Relaxed structures from a DFT study of Al on Si's site at the threading edge (a-type) dislocation in SiC (P63mc)

They can include metastable forms and reference structures, such as a clean host or a free molecule. Learned potentials proposed many of the starting structures, and made any amorphous part.

Carriers that the clean core traps (240 C and 240 Si atoms, charge +2), relaxed in r2SCAN:
480
Lattice="13.9724 -16.1839 0.0157 16.7774 16.1839 -0.0009 0 0 10.0766" pbc="T T T"
Si 13.482 -11.266 0.015
Si 16.611 -11.318 0.015
Si 10.422 -11.218 0.015
Si 12.042 -8.576 0.011
Si 15.115 -8.589 0.011
Si 9.011 -8.535 0.008
Si 7.488 -5.95 0.006
Si 10.511 -5.916 0.009
Si 13.538 -5.885 0.009
Si 2.996 -3.263 0.005
Si 8.905 -3.314 0.011
Si 11.862 -3.193 0.01
Si 9.966 -0.521 0.008
Si 12.997 -0.456 0.007
Si 16.067 -0.416 0.01
Si 19.208 -0.298 0.041
Si 23.265 -0.314 0.013
Si 4.045 2.099 0.014
Si 7.675 2.092 0.026
Si 10.891 2.234 0.005
Si 28.471 2.248 0.017
Si 25.429 2.312 0.02
Si 9.034 4.899 0.003
Si 4.795 -0.77 0.076
Si 7.109 -0.792 0.111
C 5.95 -3.465 1.849
C 19.737 2.608 1.81
C 22.647 2.6 1.752
C 14.817 -13.973 1.905
C 13.487 -11.28 1.905
C 16.624 -11.329 1.912
C 10.424 -11.241 1.897
C 9.013 -8.56 1.885
C 12.041 -8.598 1.897
C 15.116 -8.601 1.904
C 18.232 -8.594 1.908
C 21.338 -8.561 1.91
C 7.487 -5.988 1.878
C 10.511 -5.941 1.889
C 13.535 -5.905 1.898
C 16.616 -5.868 1.902
C 19.743 -5.775 1.908
C 22.868 -5.748 1.908
C 3.004 -3.26 1.886
C 8.907 -3.343 1.887
C 11.862 -3.216 1.897
C 14.897 -3.178 1.898
C 18.018 -3.1 1.899
C 24.546 -3.07 1.899
C 21.274 -2.942 1.903
C 4.659 -0.686 1.925
C 7.282 -0.743 1.942
C 1.805 -0.495 1.877
C 10.051 -0.539 1.888
C 13.019 -0.465 1.895
C 16.073 -0.423 1.902
C 26.435 -0.412 1.906
C 29.536 -0.447 1.901
C 19.201 -0.263 1.924
C 23.248 -0.314 1.884
C 4.103 2.087 1.898
C 7.539 2.058 1.907
C 10.829 2.211 1.896
C 28.469 2.248 1.905
C 13.95 2.279 1.888
C 16.951 2.341 1.872
C 25.42 2.302 1.933
C 5.83 4.797 1.896
C 9.004 4.877 1.904
C 12.139 4.966 1.893
C 15.204 5.013 1.882
C 18.179 5.112 1.866
C 24.224 5.086 1.877
C 21.198 5.167 1.878
C 10.476 7.671 1.894
C 13.576 7.693 1.887
C 16.618 7.719 1.879
C 19.652 7.708 1.874
C 22.731 7.678 1.877
C 21.194 10.231 1.873
C 18.165 10.339 1.88
C 12.036 10.393 1.888
C 15.124 10.382 1.884
C 16.789 13.035 1.885
C 13.721 13.066 1.885
Si 13.176 -14.867 2.525
Si 11.914 -12.158 2.526
Si 15.012 -12.192 2.527
Si 10.505 -9.468 2.526
Si 13.565 -9.494 2.53
Si 16.669 -9.513 2.53
Si 19.794 -9.531 2.528
Si 5.947 -6.786 2.521
Si 9.009 -6.823 2.525
Si 12.032 -6.824 2.528
Si 15.092 -6.798 2.529
Si 18.202 -6.752 2.53
Si 21.314 -6.705 2.531
Si 7.454 -4.271 2.517
Si 4.438 -4.234 2.515
Si 10.424 -4.188 2.525
Si 13.415 -4.117 2.527
Si 16.5 -4.061 2.528
Si 26.09 -3.996 2.528
Si 19.672 -3.927 2.535
Si 22.895 -3.908 2.535
Si 5.965 -1.768 2.512
Si 8.729 -1.595 2.525
Si 3.17 -1.501 2.532
Si 11.598 -1.432 2.524
Si 14.614 -1.39 2.525
Si 17.752 -1.32 2.533
Si 24.748 -1.294 2.528
Si 27.929 -1.347 2.528
Si 5.74 0.954 2.469
Si 2.356 1.249 2.506
Si 9.332 1.188 2.508
Si 12.499 1.311 2.517
Si 15.551 1.356 2.515
Si 23.788 1.411 2.465
Si 26.867 1.351 2.518
Si 18.517 1.461 2.507
Si 21.201 1.964 2.508
Si 4.215 3.899 2.503
Si 7.443 3.886 2.502
Si 10.628 4.012 2.512
Si 13.724 4.072 2.514
Si 16.749 4.124 2.509
Si 25.647 4.096 2.514
Si 19.698 4.316 2.514
Si 22.697 4.306 2.5
Si 8.941 6.71 2.517
Si 12.049 6.772 2.516
Si 15.118 6.797 2.515
Si 18.136 6.85 2.514
Si 24.25 6.823 2.521
Si 21.186 6.888 2.518
Si 19.657 9.434 2.518
Si 10.463 9.498 2.516
Si 13.576 9.485 2.515
Si 16.631 9.477 2.516
Si 18.248 12.088 2.519
Si 15.227 12.154 2.516
Si 17.024 14.806 2.515
Si 21.276 -1.134 2.597
C 21.487 1.713 4.226
C 5.949 -1.852 4.328
C 23.078 1.256 4.251
C 13.208 -14.869 4.426
C 11.932 -12.159 4.427
C 15.026 -12.194 4.428
C 10.513 -9.466 4.419
C 13.57 -9.501 4.426
C 16.672 -9.515 4.432
C 19.796 -9.541 4.437
C 5.943 -6.792 4.401
C 9.011 -6.83 4.407
C 12.029 -6.835 4.419
C 15.085 -6.806 4.428
C 18.2 -6.76 4.436
C 21.314 -6.712 4.438
C 4.43 -4.26 4.387
C 7.454 -4.3 4.392
C 10.419 -4.213 4.407
C 13.393 -4.132 4.422
C 16.482 -4.07 4.431
C 26.098 -3.986 4.432
C 19.669 -3.932 4.444
C 22.891 -3.905 4.445
C 8.753 -1.669 4.405
C 3.209 -1.52 4.408
C 11.555 -1.456 4.419
C 14.563 -1.408 4.419
C 17.696 -1.333 4.418
C 27.95 -1.337 4.424
C 24.744 -1.25 4.418
C 5.661 1.045 4.414
C 9.307 1.186 4.424
C 2.384 1.257 4.418
C 12.458 1.302 4.42
C 15.536 1.341 4.411
C 26.856 1.349 4.416
C 18.576 1.442 4.395
C 4.216 3.912 4.413
C 7.433 3.862 4.417
C 10.616 4.001 4.416
C 13.712 4.056 4.413
C 16.756 4.098 4.406
C 25.674 4.146 4.417
C 19.749 4.233 4.392
C 22.739 4.347 4.388
C 8.934 6.697 4.419
C 12.045 6.762 4.416
C 15.118 6.781 4.41
C 18.147 6.817 4.399
C 24.259 6.839 4.404
C 21.187 6.881 4.394
C 19.654 9.422 4.396
C 10.463 9.492 4.42
C 13.58 9.48 4.413
C 16.638 9.464 4.405
C 18.261 12.081 4.4
C 15.243 12.151 4.409
C 17.064 14.797 4.411
C 21.272 -1.17 4.487
Si 16.638 -11.33 5.044
Si 15.122 -8.604 5.049
Si 18.233 -8.605 5.049
Si 21.337 -8.575 5.049
Si 7.483 -5.995 5.044
Si 10.507 -5.947 5.047
Si 13.525 -5.911 5.048
Si 16.605 -5.878 5.049
Si 19.735 -5.796 5.049
Si 22.874 -5.767 5.05
Si 5.946 -3.503 5.047
Si 3.028 -3.271 5.035
Si 11.832 -3.23 5.046
Si 14.861 -3.189 5.047
Si 4.775 -0.7 5.002
Si 12.946 -0.477 5.049
Si 15.989 -0.432 5.042
Si 23.112 -0.431 5.034
Si 19.118 -0.299 5.036
Si 7.536 2.021 5.044
Si 4.109 2.104 5.025
Si 10.803 2.206 5.041
Si 13.923 2.266 5.041
Si 16.957 2.324 5.041
Si 19.917 2.497 5.039
Si 5.831 4.788 5.033
Si 8.995 4.854 5.029
Si 12.127 4.953 5.034
Si 15.196 4.997 5.035
Si 18.199 5.075 5.034
Si 21.194 5.18 5.032
Si 10.474 7.654 5.033
Si 13.574 7.682 5.034
Si 16.623 7.703 5.034
Si 19.648 7.707 5.036
Si 22.724 7.689 5.043
Si 21.188 10.226 5.04
Si 18.173 10.335 5.035
Si 12.043 10.386 5.034
Si 15.136 10.373 5.035
Si 16.82 13.028 5.036
Si 13.748 13.063 5.034
Si 14.861 -13.972 5.053
Si 13.519 -11.276 5.052
Si 10.486 -11.197 5.065
Si 12.056 -8.591 5.051
Si 9.021 -8.543 5.05
Si 8.895 -3.394 5.05
Si 17.986 -3.115 5.053
Si 24.559 -3.068 5.05
Si 21.259 -2.995 5.06
Si 7.256 -0.991 5.094
Si 9.982 -0.553 5.067
Si 1.883 -0.501 5.058
Si 29.594 -0.456 5.056
Si 26.461 -0.423 5.053
Si 28.547 2.266 5.066
Si 24.245 5.147 5.062
Si 25.712 2.503 5.158
Si 22.713 2.748 5.18
C 14.844 -13.973 6.945
C 13.499 -11.272 6.941
C 16.625 -11.322 6.94
C 10.443 -11.228 6.945
C 12.045 -8.586 6.936
C 15.117 -8.598 6.941
C 18.235 -8.603 6.947
C 21.34 -8.572 6.948
C 9.018 -8.544 6.927
C 7.488 -5.973 6.917
C 10.501 -5.926 6.928
C 13.526 -5.899 6.937
C 16.614 -5.87 6.945
C 19.744 -5.781 6.95
C 22.868 -5.752 6.95
C 5.949 -3.485 6.907
C 3.027 -3.269 6.904
C 8.872 -3.331 6.916
C 11.825 -3.212 6.929
C 14.871 -3.179 6.937
C 18.007 -3.103 6.949
C 24.554 -3.067 6.947
C 5.122 -0.778 6.877
C 6.77 -0.798 6.891
C 2.007 -0.508 6.939
C 9.827 -0.543 6.944
C 12.907 -0.473 6.935
C 29.633 -0.451 6.941
C 15.961 -0.439 6.929
C 18.998 -0.351 6.902
C 23.458 -0.355 6.893
C 26.535 -0.421 6.933
C 4.101 2.107 6.928
C 7.609 2.087 6.939
C 10.839 2.222 6.935
C 28.513 2.249 6.945
C 13.935 2.274 6.93
C 16.94 2.323 6.92
C 25.489 2.32 6.947
C 19.81 2.572 6.883
C 5.84 4.779 6.934
C 9.019 4.888 6.925
C 12.143 4.973 6.926
C 15.205 5.013 6.921
C 18.194 5.111 6.907
C 24.227 5.108 6.927
C 21.202 5.206 6.895
C 10.48 7.671 6.929
C 13.58 7.697 6.924
C 16.625 7.724 6.916
C 19.652 7.728 6.91
C 22.731 7.704 6.916
C 21.192 10.243 6.912
C 18.174 10.349 6.914
C 12.042 10.395 6.928
C 15.136 10.387 6.922
C 16.823 13.039 6.919
C 13.744 13.069 6.924
C 21.272 -2.919 6.963
C 22.654 2.603 6.959
Si 4.571 -2.484 7.546
Si 22.32 0.873 7.549
Si 18.293 3.379 7.535
Si 16.517 -13.12 7.573
Si 13.352 -13.047 7.578
Si 18.234 -10.453 7.571
Si 15.088 -10.396 7.571
Si 8.985 -10.264 7.579
Si 12.005 -10.35 7.579
Si 7.498 -7.678 7.567
Si 10.537 -7.673 7.57
Si 13.578 -7.686 7.57
Si 16.667 -7.69 7.569
Si 19.778 -7.645 7.57
Si 5.955 -5.163 7.564
Si 8.968 -5.072 7.569
Si 11.978 -4.992 7.566
Si 15.03 -4.976 7.567
Si 18.133 -4.919 7.567
Si 24.468 -4.878 7.566
Si 21.294 -4.814 7.575
Si 7.338 -2.53 7.57
Si 10.255 -2.321 7.567
Si 13.273 -2.261 7.564
Si 16.346 -2.226 7.563
Si 26.211 -2.206 7.567
Si 19.513 -2.109 7.568
Si 23.013 -2.117 7.571
Si 3.743 0.339 7.568
Si 8.102 0.336 7.589
Si 0.533 0.441 7.562
Si 11.265 0.447 7.571
Si 14.342 0.492 7.565
Si 17.362 0.547 7.561
Si 25.09 0.511 7.55
Si 28.166 0.471 7.573
Si 20.124 0.885 7.557
Si 5.851 2.915 7.572
Si 9.158 3.083 7.56
Si 12.325 3.18 7.559
Si 15.377 3.232 7.556
Si 27.089 3.203 7.602
Si 24.154 3.4 7.594
Si 21.195 3.53 7.568
Si 7.404 5.753 7.556
Si 10.545 5.848 7.555
Si 13.644 5.906 7.554
Si 16.666 5.971 7.551
Si 19.668 6.019 7.556
Si 22.725 6.004 7.567
Si 21.188 8.539 7.56
Si 8.907 8.575 7.555
Si 12.026 8.588 7.553
Si 15.102 8.612 7.553
Si 18.141 8.608 7.554
Si 19.719 11.174 7.556
Si 13.618 11.283 7.553
Si 16.69 11.269 7.554
Si 18.404 13.905 7.555
Si 15.351 13.956 7.554
C 7.5 -7.674 9.444
C 5.96 -5.138 9.435
C 4.513 -2.473 9.428
C 7.397 -2.493 9.438
C 3.545 0.364 9.436
C 8.301 0.372 9.445
C 20.419 0.902 9.431
C 22.036 0.894 9.421
C 15.418 3.252 9.445
C 18.32 3.391 9.402
C 24.117 3.376 9.431
C 21.2 3.565 9.406
C 16.678 5.98 9.436
C 19.674 6.031 9.433
C 22.73 6.004 9.44
C 21.196 8.542 9.439
C 15.102 8.622 9.446
C 18.14 8.613 9.441
C 19.706 11.176 9.444
C 13.601 11.294 9.449
C 16.674 11.279 9.447
C 18.353 13.915 9.446
C 15.303 13.967 9.448
C 14.401 -15.731 9.462
C 16.478 -13.114 9.476
C 13.296 -13.043 9.471
C 18.231 -10.455 9.477
C 11.977 -10.354 9.466
C 15.069 -10.393 9.472
C 8.968 -10.276 9.452
C 10.535 -7.674 9.456
C 13.575 -7.681 9.465
C 16.669 -7.684 9.471
C 19.777 -7.633 9.475
C 8.985 -5.061 9.452
C 11.995 -4.98 9.46
C 15.049 -4.963 9.464
C 18.149 -4.902 9.469
C 24.456 -4.865 9.468
C 21.296 -4.804 9.48
C 10.307 -2.3 9.455
C 13.326 -2.245 9.46
C 16.399 -2.207 9.464
C 26.166 -2.188 9.467
C 19.572 -2.09 9.477
C 22.968 -2.1 9.468
C 11.377 0.467 9.454
C 14.44 0.511 9.459
C 28.078 0.486 9.466
C 17.507 0.572 9.46
C 24.97 0.553 9.457
C 5.851 2.871 9.469
C 9.191 3.098 9.467
C 12.367 3.196 9.458
C 27.01 3.189 9.479
C 7.404 5.755 9.463
C 10.557 5.861 9.46
C 13.66 5.919 9.45
C 8.908 8.586 9.46
C 12.026 8.6 9.453
Si 19.827 2.58 10.028
Si 22.58 2.582 10
Si 14.799 -13.97 10.09
Si 18.235 -8.599 10.087
Si 21.339 -8.566 10.089
Si 16.623 -5.859 10.084
Si 19.743 -5.781 10.086
Si 22.869 -5.755 10.086
Si 5.949 -3.421 10.065
Si 14.906 -3.16 10.083
Si 18.034 -3.085 10.079
Si 24.531 -3.061 10.08
Si 21.273 -2.946 10.074
Si 1.882 -0.499 10.069
Si 26.446 -0.413 10.087
Si 29.56 -0.447 10.089
Si 13.983 2.29 10.077
Si 16.982 2.349 10.065
Si 5.84 4.775 10.073
Si 12.162 4.985 10.076
Si 15.219 5.03 10.071
Si 18.201 5.123 10.062
Si 24.205 5.104 10.078
Si 21.195 5.228 10.081
Si 10.486 7.678 10.073
Si 13.583 7.707 10.072
Si 16.625 7.733 10.072
Si 19.652 7.745 10.075
Si 22.733 7.717 10.079
Si 21.197 10.264 10.078
Si 12.035 10.401 10.07
Si 15.126 10.394 10.072
Si 18.164 10.354 10.075
Si 16.791 13.047 10.075
Si 13.717 13.075 10.071

The host after the guest has left (240 C and 240 Si atoms), relaxed in r2SCAN:
480
Lattice="13.9724 -16.1839 0.0157 16.7774 16.1839 -0.0009 0 0 10.0766" pbc="T T T"
Si 14.802 -13.968 0.026
Si 13.489 -11.262 0.028
Si 16.616 -11.315 0.021
Si 10.434 -11.211 0.039
Si 12.047 -8.573 0.021
Si 15.118 -8.586 0.017
Si 9.013 -8.543 0.016
Si 7.487 -5.959 0.009
Si 10.509 -5.919 0.013
Si 13.537 -5.882 0.013
Si 2.994 -3.27 0.007
Si 8.899 -3.315 0.014
Si 11.855 -3.191 0.011
Si 9.957 -0.517 0.007
Si 26.451 -0.397 0.029
Si 29.56 -0.441 0.023
Si 19.183 -0.301 0.028
Si 23.284 -0.301 0.026
Si 4.048 2.099 0.02
Si 7.675 2.097 0.026
Si 28.476 2.257 0.049
Si 9.036 4.908 0.001
Si 24.212 5.098 0.021
Si 16.79 13.045 0.002
Si 13.714 13.083 0
Si 4.789 -0.776 0.081
Si 7.1 -0.792 0.112
Si 25.44 2.328 0.058
C 22.619 2.567 1.74
C 19.72 2.581 1.761
C 14.825 -13.972 1.917
C 13.497 -11.275 1.917
C 16.632 -11.328 1.918
C 10.44 -11.225 1.913
C 9.015 -8.564 1.894
C 12.048 -8.589 1.905
C 15.119 -8.599 1.91
C 18.234 -8.59 1.91
C 21.338 -8.551 1.91
C 7.484 -5.993 1.881
C 10.507 -5.939 1.895
C 13.532 -5.9 1.902
C 16.609 -5.869 1.903
C 19.736 -5.767 1.907
C 22.859 -5.722 1.91
C 5.946 -3.472 1.851
C 3.002 -3.268 1.889
C 8.897 -3.34 1.891
C 11.851 -3.213 1.899
C 14.882 -3.176 1.897
C 17.99 -3.108 1.895
C 24.546 -3.058 1.906
C 21.234 -2.889 1.905
C 4.653 -0.694 1.928
C 7.266 -0.739 1.945
C 1.807 -0.498 1.882
C 10.036 -0.534 1.888
C 12.998 -0.461 1.891
C 16.035 -0.422 1.893
C 26.459 -0.4 1.922
C 29.547 -0.444 1.911
C 19.13 -0.309 1.907
C 23.342 -0.295 1.869
C 4.112 2.084 1.903
C 7.545 2.063 1.907
C 10.825 2.218 1.893
C 13.939 2.284 1.879
C 16.932 2.339 1.853
C 28.476 2.253 1.934
C 5.835 4.802 1.898
C 9.005 4.885 1.902
C 12.138 4.974 1.888
C 15.204 5.014 1.871
C 18.189 5.096 1.851
C 21.21 5.138 1.863
C 24.222 5.075 1.889
C 10.474 7.684 1.892
C 13.577 7.697 1.882
C 16.624 7.712 1.872
C 19.661 7.691 1.868
C 22.732 7.667 1.875
C 21.194 10.222 1.873
C 18.169 10.329 1.879
C 12.036 10.401 1.888
C 15.126 10.381 1.883
C 16.791 13.032 1.889
C 13.723 13.072 1.891
C 25.42 2.322 1.974
Si 21.159 1.75 2.37
Si 13.174 -14.862 2.549
Si 15.016 -12.19 2.538
Si 10.513 -9.463 2.544
Si 13.568 -9.492 2.54
Si 16.672 -9.511 2.534
Si 19.796 -9.524 2.529
Si 5.945 -6.802 2.522
Si 9.006 -6.831 2.531
Si 12.031 -6.82 2.535
Si 15.088 -6.797 2.532
Si 18.199 -6.745 2.53
Si 21.311 -6.687 2.53
Si 7.448 -4.279 2.52
Si 4.434 -4.246 2.516
Si 10.416 -4.188 2.528
Si 13.406 -4.114 2.529
Si 16.486 -4.063 2.526
Si 26.083 -3.982 2.531
Si 19.659 -3.908 2.529
Si 22.871 -3.853 2.534
Si 5.956 -1.777 2.514
Si 8.716 -1.591 2.527
Si 3.165 -1.509 2.535
Si 11.583 -1.428 2.523
Si 14.591 -1.386 2.521
Si 17.699 -1.327 2.522
Si 24.767 -1.27 2.534
Si 27.935 -1.334 2.539
Si 5.749 0.942 2.47
Si 2.357 1.247 2.514
Si 9.331 1.197 2.507
Si 12.492 1.317 2.512
Si 15.54 1.358 2.505
Si 23.769 1.415 2.489
Si 18.499 1.454 2.48
Si 4.221 3.899 2.507
Si 7.447 3.892 2.502
Si 10.629 4.02 2.509
Si 13.725 4.076 2.506
Si 16.755 4.119 2.495
Si 22.698 4.242 2.506
Si 19.716 4.267 2.488
Si 8.941 6.722 2.514
Si 12.049 6.782 2.512
Si 15.122 6.795 2.507
Si 18.145 6.83 2.502
Si 24.248 6.804 2.527
Si 21.195 6.851 2.512
Si 19.661 9.415 2.515
Si 10.456 9.52 2.515
Si 13.575 9.491 2.513
Si 16.633 9.469 2.513
Si 18.246 12.079 2.52
Si 15.224 12.156 2.518
Si 17.025 14.806 2.522
Si 11.918 -12.152 2.55
Si 21.065 -0.996 2.591
Si 26.856 1.368 2.571
Si 25.661 4.117 2.554
C 21.394 1.611 4.112
C 22.807 1.203 4.207
C 5.942 -1.861 4.331
C 13.207 -14.86 4.447
C 11.953 -12.151 4.446
C 15.037 -12.192 4.438
C 13.577 -9.496 4.436
C 16.675 -9.515 4.436
C 19.798 -9.536 4.438
C 10.54 -9.437 4.434
C 5.94 -6.804 4.402
C 9.01 -6.831 4.412
C 12.034 -6.82 4.425
C 15.082 -6.804 4.432
C 18.193 -6.761 4.437
C 21.31 -6.701 4.437
C 4.426 -4.27 4.389
C 7.448 -4.305 4.395
C 10.411 -4.209 4.41
C 13.384 -4.125 4.423
C 16.465 -4.072 4.43
C 26.091 -3.97 4.435
C 19.642 -3.943 4.441
C 22.871 -3.871 4.445
C 8.74 -1.663 4.408
C 3.203 -1.527 4.411
C 11.543 -1.451 4.418
C 14.548 -1.403 4.416
C 17.671 -1.335 4.41
C 27.948 -1.321 4.435
C 24.734 -1.221 4.423
C 5.673 1.037 4.417
C 9.306 1.192 4.423
C 2.389 1.254 4.425
C 12.453 1.307 4.415
C 15.526 1.343 4.401
C 18.562 1.431 4.371
C 4.224 3.91 4.418
C 7.437 3.868 4.417
C 10.617 4.008 4.413
C 13.712 4.06 4.405
C 16.759 4.092 4.391
C 19.76 4.209 4.366
C 22.769 4.244 4.387
C 25.757 4.225 4.434
C 8.935 6.706 4.418
C 12.044 6.771 4.412
C 15.119 6.781 4.402
C 18.152 6.804 4.387
C 21.204 6.834 4.389
C 24.259 6.837 4.409
C 19.659 9.4 4.394
C 10.457 9.51 4.42
C 13.577 9.487 4.412
C 16.638 9.459 4.402
C 18.26 12.071 4.402
C 15.239 12.155 4.413
C 17.063 14.797 4.419
C 21.115 -1.164 4.489
C 26.843 1.397 4.465
Si 21.338 -8.563 5.048
Si 7.479 -6.006 5.046
Si 19.724 -5.789 5.047
Si 22.865 -5.739 5.047
Si 5.94 -3.512 5.049
Si 3.024 -3.28 5.037
Si 11.823 -3.226 5.047
Si 14.851 -3.183 5.045
Si 17.967 -3.112 5.047
Si 4.766 -0.71 5.006
Si 12.939 -0.473 5.045
Si 15.986 -0.432 5.033
Si 23.059 -0.427 5.025
Si 19.132 -0.315 5.013
Si 7.54 2.025 5.043
Si 4.111 2.1 5.029
Si 10.804 2.211 5.037
Si 13.926 2.267 5.032
Si 16.97 2.312 5.019
Si 19.958 2.458 4.98
Si 5.834 4.793 5.035
Si 8.998 4.863 5.027
Si 12.131 4.959 5.028
Si 15.206 4.994 5.023
Si 18.221 5.053 5.013
Si 21.241 5.101 5.011
Si 24.265 5.126 5.042
Si 10.474 7.669 5.03
Si 13.578 7.688 5.029
Si 16.633 7.693 5.026
Si 19.667 7.673 5.026
Si 22.726 7.668 5.04
Si 21.188 10.211 5.039
Si 18.177 10.32 5.032
Si 12.04 10.403 5.034
Si 15.137 10.375 5.033
Si 16.818 13.026 5.039
Si 13.743 13.08 5.038
Si 14.856 -13.973 5.062
Si 13.523 -11.278 5.064
Si 16.641 -11.331 5.05
Si 10.505 -11.178 5.076
Si 9.026 -8.551 5.055
Si 12.064 -8.577 5.06
Si 15.122 -8.603 5.054
Si 18.232 -8.601 5.051
Si 10.503 -5.947 5.051
Si 13.523 -5.903 5.051
Si 16.598 -5.876 5.05
Si 8.886 -3.392 5.052
Si 21.212 -2.977 5.054
Si 24.551 -3.035 5.053
Si 7.24 -0.983 5.092
Si 1.88 -0.504 5.063
Si 9.972 -0.55 5.067
Si 26.459 -0.375 5.064
Si 29.592 -0.445 5.066
Si 28.507 2.264 5.08
Si 25.547 2.54 5.182
Si 23.224 2.636 5.182
C 19.832 2.554 6.842
C 16.634 -11.319 6.946
C 12.055 -8.577 6.946
C 15.122 -8.593 6.947
C 18.238 -8.598 6.95
C 21.341 -8.563 6.947
C 9.023 -8.548 6.933
C 7.487 -5.979 6.92
C 10.5 -5.924 6.932
C 13.525 -5.893 6.941
C 16.61 -5.867 6.946
C 19.74 -5.776 6.949
C 22.865 -5.739 6.949
C 5.945 -3.49 6.91
C 3.025 -3.276 6.906
C 8.866 -3.331 6.918
C 11.818 -3.209 6.931
C 14.863 -3.174 6.936
C 17.994 -3.102 6.944
C 24.556 -3.06 6.95
C 5.117 -0.782 6.88
C 6.764 -0.8 6.894
C 2.009 -0.51 6.944
C 9.82 -0.539 6.944
C 12.898 -0.468 6.932
C 15.951 -0.435 6.922
C 18.987 -0.353 6.888
C 23.468 -0.357 6.887
C 26.546 -0.413 6.947
C 4.108 2.107 6.932
C 7.611 2.09 6.938
C 10.838 2.227 6.932
C 13.935 2.278 6.922
C 16.946 2.319 6.901
C 22.719 2.57 6.942
C 5.844 4.784 6.936
C 9.021 4.895 6.923
C 12.146 4.978 6.921
C 15.211 5.012 6.91
C 18.206 5.101 6.887
C 24.245 5.092 6.926
C 21.224 5.181 6.875
C 10.481 7.681 6.926
C 13.583 7.699 6.92
C 16.631 7.717 6.909
C 19.662 7.71 6.902
C 22.737 7.691 6.915
C 21.193 10.233 6.912
C 18.177 10.339 6.912
C 12.043 10.401 6.928
C 15.138 10.387 6.921
C 16.824 13.036 6.923
C 13.745 13.074 6.929
C 14.858 -13.97 6.956
C 13.514 -11.267 6.954
C 10.47 -11.219 6.966
C 21.258 -2.913 6.959
C 29.639 -0.449 6.952
C 25.585 2.346 7.043
C 28.541 2.259 6.967
Si 4.566 -2.49 7.548
Si 17.367 0.545 7.546
Si 20.14 0.872 7.531
Si 22.341 0.874 7.549
Si 15.389 3.23 7.542
Si 18.319 3.364 7.503
Si 21.247 3.489 7.513
Si 13.653 5.907 7.546
Si 16.682 5.96 7.538
Si 19.692 5.991 7.538
Si 15.11 8.61 7.548
Si 18.153 8.592 7.548
Si 16.521 -13.119 7.58
Si 13.358 -13.046 7.589
Si 15.092 -10.394 7.579
Si 18.237 -10.448 7.574
Si 8.997 -10.277 7.584
Si 12.013 -10.346 7.591
Si 7.5 -7.691 7.568
Si 10.538 -7.677 7.576
Si 13.58 -7.681 7.576
Si 16.667 -7.686 7.572
Si 19.778 -7.635 7.57
Si 5.954 -5.172 7.565
Si 8.964 -5.076 7.572
Si 11.975 -4.991 7.569
Si 15.028 -4.97 7.568
Si 18.128 -4.912 7.566
Si 24.469 -4.864 7.567
Si 21.289 -4.796 7.575
Si 7.332 -2.532 7.571
Si 10.248 -2.319 7.568
Si 13.266 -2.257 7.563
Si 16.339 -2.219 7.559
Si 26.212 -2.188 7.574
Si 19.502 -2.102 7.562
Si 23.016 -2.1 7.572
Si 3.74 0.338 7.572
Si 8.096 0.337 7.589
Si 0.534 0.444 7.569
Si 11.26 0.451 7.568
Si 14.339 0.496 7.558
Si 28.172 0.487 7.586
Si 25.123 0.555 7.57
Si 5.852 2.918 7.574
Si 9.159 3.089 7.558
Si 12.328 3.185 7.553
Si 27.111 3.203 7.642
Si 24.195 3.379 7.631
Si 7.406 5.762 7.555
Si 10.548 5.857 7.551
Si 22.742 5.979 7.558
Si 21.196 8.521 7.556
Si 8.908 8.59 7.553
Si 12.03 8.597 7.55
Si 19.72 11.164 7.556
Si 13.62 11.29 7.554
Si 16.694 11.264 7.554
Si 18.403 13.902 7.558
Si 15.351 13.961 7.559
C 7.503 -7.678 9.447
C 5.959 -5.143 9.436
C 4.51 -2.477 9.43
C 7.391 -2.493 9.441
C 3.547 0.364 9.44
C 8.292 0.374 9.446
C 17.492 0.572 9.447
C 20.417 0.88 9.416
C 22.037 0.877 9.418
C 15.414 3.252 9.431
C 18.319 3.384 9.369
C 21.21 3.544 9.366
C 13.663 5.921 9.443
C 16.685 5.974 9.425
C 19.687 6.016 9.419
C 22.739 5.994 9.434
C 21.201 8.534 9.436
C 15.107 8.621 9.442
C 18.148 8.603 9.435
C 19.708 11.17 9.444
C 16.679 11.275 9.448
C 18.355 13.913 9.449
C 14.407 -15.728 9.47
C 16.487 -13.111 9.483
C 13.309 -13.037 9.486
C 18.237 -10.45 9.48
C 15.079 -10.388 9.48
C 8.977 -10.277 9.462
C 11.992 -10.343 9.48
C 10.538 -7.672 9.463
C 13.581 -7.674 9.472
C 16.671 -7.68 9.473
C 19.778 -7.626 9.476
C 22.881 -7.587 9.475
C 8.982 -5.061 9.455
C 11.991 -4.977 9.464
C 15.046 -4.958 9.466
C 18.143 -4.9 9.467
C 24.457 -4.856 9.469
C 21.291 -4.791 9.481
C 10.299 -2.297 9.457
C 13.316 -2.241 9.459
C 16.387 -2.204 9.46
C 26.169 -2.179 9.476
C 19.554 -2.091 9.467
C 22.967 -2.095 9.471
C 11.366 0.472 9.451
C 14.426 0.514 9.452
C 28.088 0.495 9.481
C 24.984 0.566 9.471
C 5.856 2.875 9.471
C 9.19 3.103 9.465
C 12.363 3.202 9.452
C 27.037 3.209 9.523
C 24.127 3.38 9.462
C 7.407 5.763 9.463
C 10.558 5.869 9.457
C 12.029 8.606 9.451
C 13.604 11.298 9.451
C 15.306 13.969 9.455
Si 16.984 2.35 10.047
Si 19.828 2.57 9.996
Si 22.586 2.57 10
Si 18.213 5.108 10.046
Si 18.238 -8.592 10.089
Si 21.341 -8.554 10.088
Si 16.622 -5.855 10.085
Si 19.742 -5.77 10.086
Si 22.866 -5.735 10.088
Si 5.945 -3.428 10.067
Si 14.9 -3.155 10.083
Si 18.024 -3.081 10.077
Si 24.528 -3.046 10.087
Si 21.263 -2.922 10.083
Si 1.881 -0.5 10.075
Si 12.987 -0.451 10.081
Si 16.054 -0.411 10.08
Si 10.889 2.24 10.077
Si 13.982 2.294 10.068
Si 5.843 4.781 10.075
Si 12.164 4.991 10.07
Si 15.225 5.028 10.06
Si 21.209 5.197 10.065
Si 10.487 7.69 10.071
Si 13.587 7.71 10.067
Si 16.632 7.725 10.064
Si 19.662 7.725 10.069
Si 22.737 7.7 10.078
Si 18.167 10.343 10.074
Si 21.198 10.252 10.077
Si 12.035 10.411 10.07
Si 15.128 10.394 10.071
